Relaxed structures: Cm AlGa3N4(010) [wurtzite (11-20)] on P4/nmm WO3(001)

1 cell of AlGa3N4(010) on 2 of WO3(001), with [001] along [100]; the film is strained by +3.2% and −3.2% in the plane and +0.5% along its normal. The learned potential PET-MAD placed the film on the substrate, for up to three pairs of terminations. DFT then relaxed up to 6 Å on each side of the interface, with the rest of the substrate held and the rest of the film rigid, and the same atoms of each slab alone.

The interface (12 Al, 36 Ga, 48 N, 72 O and 24 W atoms), relaxed in r2SCAN+rVV10:
192
Lattice="5.3025 0 0 0 10.6049 0 0 0 56" pbc="T T F"
O 0 2.65 6.692
O 0 7.953 6.692
W 0.006 2.653 8.377
W 0.006 7.955 8.377
O 1.346 4.006 8.642
O 3.942 3.998 8.642
O 1.346 9.309 8.642
O 3.942 9.301 8.642
O 1.351 1.299 8.652
O 3.949 1.298 8.654
O 1.351 6.601 8.652
O 3.949 6.601 8.654
W 2.656 0.001 9.068
W 2.656 5.304 9.068
O 5.3 2.655 10.7
O 5.3 7.958 10.7
O 2.653 5.3 10.786
O 2.653 10.602 10.786
W 0 2.651 12.455
W 0 7.954 12.455
O 1.326 1.326 12.711
O 3.977 1.326 12.711
O 1.326 3.977 12.711
O 3.977 3.977 12.711
O 1.326 6.628 12.711
O 3.977 6.628 12.711
O 1.326 9.279 12.711
O 3.977 9.279 12.711
W 2.651 0 12.968
W 2.651 5.302 12.968
O 0 2.651 14.622
O 0 7.954 14.622
O 2.651 0 14.721
O 2.651 5.302 14.721
W 0 2.651 16.375
W 0 7.954 16.375
O 1.326 1.326 16.632
O 3.977 1.326 16.632
O 1.326 3.977 16.632
O 3.977 3.977 16.632
O 1.326 6.628 16.632
O 3.977 6.628 16.632
O 1.326 9.279 16.632
O 3.977 9.279 16.632
W 2.651 0 16.888
W 2.651 5.302 16.888
O 0 2.651 18.542
O 0 7.954 18.542
O 2.651 0 18.641
O 2.651 5.302 18.641
W 0 2.651 20.295
W 0 7.954 20.295
O 1.326 1.326 20.552
O 3.977 1.326 20.552
O 1.326 3.977 20.552
O 3.977 3.977 20.552
O 1.326 6.628 20.552
O 3.977 6.628 20.552
O 1.326 9.279 20.552
O 3.977 9.279 20.552
W 2.651 0 20.808
W 2.651 5.302 20.808
O 0 2.651 22.463
O 0 7.954 22.463
O 2.651 0 22.562
O 2.651 5.302 22.562
W 0 2.651 24.216
W 0 7.954 24.216
O 1.326 1.326 24.472
O 3.977 1.326 24.472
O 1.326 3.977 24.472
O 3.977 3.977 24.472
O 1.326 6.628 24.472
O 3.977 6.628 24.472
O 1.326 9.279 24.472
O 3.977 9.279 24.472
W 2.646 10.602 24.746
W 2.645 5.3 24.753
O 0.059 2.687 26.393
O 0.065 7.969 26.38
O 2.612 5.284 26.518
O 2.616 10.593 26.509
W 5.268 2.635 28.111
W 5.268 7.935 28.097
O 3.968 1.358 28.413
O 3.965 6.657 28.397
O 3.996 9.269 28.433
O 1.276 1.326 28.524
O 3.994 3.974 28.458
O 1.277 6.624 28.532
O 1.302 3.933 28.646
O 1.299 9.229 28.608
W 2.613 5.283 28.718
W 2.61 10.58 28.703
O 2.79 0.047 30.424
O 2.828 5.409 30.447
N 3.74 2.638 31.795
N 3.777 7.867 31.847
N 0.216 0.01 31.913
Ga 3.812 0.771 31.929
N 0.162 5.297 31.862
Al 3.79 6.03 31.89
Ga 0.069 3.476 32.025
Ga 0.053 8.796 32.022
Ga 2.86 3.372 33.347
N 2.835 0.013 33.426
Al 1.091 0.681 33.392
N 1.092 2.611 33.398
N 2.902 5.347 33.422
Ga 1.083 5.995 33.363
N 1.089 7.96 33.4
Ga 2.873 8.649 33.355
N 0.267 0.056 35.014
Ga 3.739 0.702 34.999
N 3.721 2.678 34.981
Ga 0.224 3.351 35.006
N 0.198 5.324 35.001
Al 3.74 5.993 34.993
N 3.732 7.928 34.988
Ga 0.216 8.676 35.004
N 2.846 0.021 36.585
Al 1.093 0.694 36.583
N 1.084 2.623 36.582
Ga 2.869 3.373 36.571
N 2.913 5.359 36.585
Ga 1.085 6.006 36.575
N 1.076 7.976 36.582
Ga 2.879 8.651 36.57
N 0.264 0.057 38.164
Ga 3.734 0.698 38.164
N 3.724 2.672 38.165
Ga 0.222 3.348 38.165
N 0.189 5.327 38.165
Al 3.738 6.001 38.164
N 3.731 7.933 38.165
Ga 0.216 8.673 38.165
N 2.84 0.024 39.753
Al 1.087 0.699 39.752
N 1.08 2.63 39.753
Ga 2.868 3.371 39.753
N 2.916 5.359 39.752
Ga 1.083 6 39.753
N 1.073 7.975 39.753
Ga 2.874 8.65 39.753
N 0.264 0.057 41.341
Ga 3.734 0.698 41.341
N 3.724 2.672 41.341
Ga 0.222 3.348 41.341
N 0.189 5.327 41.341
Al 3.738 6.001 41.34
N 3.731 7.933 41.341
Ga 0.216 8.673 41.341
N 2.84 0.024 42.929
Al 1.087 0.699 42.928
N 1.08 2.63 42.929
Ga 2.868 3.371 42.929
N 2.916 5.359 42.929
Ga 1.083 6 42.929
N 1.073 7.975 42.929
Ga 2.874 8.65 42.929
N 0.264 0.057 44.517
Ga 3.734 0.698 44.517
N 3.724 2.672 44.517
Ga 0.222 3.348 44.517
N 0.189 5.327 44.517
Al 3.738 6.001 44.517
N 3.731 7.933 44.517
Ga 0.216 8.673 44.517
N 2.851 0.029 46.106
Al 1.094 0.701 46.08
N 1.07 2.63 46.108
Ga 2.858 3.372 46.085
N 2.919 5.363 46.097
Ga 1.089 6.011 46.08
N 1.061 7.982 46.116
Ga 2.867 8.658 46.084
N 0.257 0.046 47.678
Ga 3.75 0.702 47.731
N 3.723 2.67 47.7
Ga 0.205 3.344 47.736
N 0.19 5.326 47.691
Al 3.752 5.989 47.708
N 3.723 7.918 47.703
Ga 0.191 8.668 47.74
Al 1.263 0.817 49.04
Ga 2.674 3.491 49.078
Ga 1.25 6.151 49.061
Ga 2.696 8.782 49.075
N 2.891 5.311 49.212
N 1.079 2.585 49.267
N 1.046 7.963 49.316
N 2.85 10.598 49.271

The strained slab of Cm AlGa3N4(010) [wurtzite (11-20)] alone (12 Al, 36 Ga and 48 N atoms), relaxed in r2SCAN+rVV10:
96
Lattice="5.3025 0 0 0 10.6049 0 0 0 30.72" pbc="T T F"
N 3.687 2.658 6.59
N 0.186 5.293 6.639
N 3.717 7.883 6.636
N 0.216 0.005 6.696
Ga 3.879 0.844 6.835
Ga 0.035 3.472 6.82
Ga 0.012 8.787 6.82
Al 3.903 6.113 6.861
N 2.826 0.012 8.213
Al 1.085 0.681 8.194
N 1.061 2.611 8.201
Ga 2.832 3.358 8.164
N 2.897 5.342 8.231
Ga 1.088 5.999 8.177
N 1.059 7.964 8.205
Ga 2.844 8.639 8.167
N 0.254 0.055 9.814
Ga 3.728 0.705 9.82
N 3.699 2.677 9.794
Ga 0.203 3.347 9.817
N 0.188 5.325 9.806
Al 3.731 5.995 9.827
N 3.71 7.925 9.801
Ga 0.194 8.671 9.814
N 2.83 0.018 11.392
Al 1.076 0.692 11.391
N 1.067 2.62 11.39
Ga 2.852 3.366 11.387
N 2.897 5.353 11.398
Ga 1.07 6.006 11.389
N 1.06 7.974 11.39
Ga 2.862 8.645 11.384
N 0.251 0.054 12.976
Ga 3.721 0.696 12.976
N 3.711 2.67 12.976
Ga 0.209 3.345 12.976
N 0.176 5.325 12.976
Al 3.725 5.999 12.975
N 3.718 7.93 12.976
Ga 0.203 8.671 12.976
N 2.827 0.022 14.564
Al 1.074 0.696 14.563
N 1.067 2.628 14.564
Ga 2.855 3.368 14.564
N 2.903 5.357 14.564
Ga 1.07 5.998 14.564
N 1.06 7.973 14.564
Ga 2.861 8.648 14.564
N 0.251 0.054 16.152
Ga 3.721 0.696 16.152
N 3.711 2.67 16.152
Ga 0.209 3.345 16.152
N 0.176 5.325 16.152
Al 3.725 5.999 16.152
N 3.718 7.93 16.152
Ga 0.203 8.671 16.152
N 2.827 0.022 17.74
Al 1.074 0.696 17.74
N 1.067 2.628 17.74
Ga 2.855 3.368 17.74
N 2.903 5.357 17.74
Ga 1.07 5.998 17.74
N 1.06 7.973 17.74
Ga 2.861 8.648 17.74
N 0.251 0.054 19.328
Ga 3.721 0.696 19.328
N 3.711 2.67 19.328
Ga 0.209 3.345 19.328
N 0.176 5.325 19.328
Al 3.725 5.999 19.328
N 3.718 7.93 19.328
Ga 0.203 8.671 19.328
N 2.838 0.027 20.917
Al 1.081 0.699 20.891
N 1.057 2.628 20.919
Ga 2.845 3.369 20.896
N 2.906 5.361 20.908
Ga 1.076 6.008 20.891
N 1.048 7.98 20.927
Ga 2.854 8.655 20.896
N 0.244 0.044 22.489
Ga 3.737 0.7 22.542
N 3.71 2.667 22.511
Ga 0.192 3.342 22.548
N 0.177 5.324 22.502
Al 3.74 5.986 22.519
N 3.71 7.916 22.514
Ga 0.178 8.665 22.551
Al 1.25 0.814 23.851
Ga 2.662 3.489 23.889
Ga 1.237 6.149 23.872
Ga 2.683 8.78 23.886
N 2.878 5.309 24.023
N 1.067 2.582 24.078
N 1.034 7.961 24.127
N 2.837 10.595 24.082
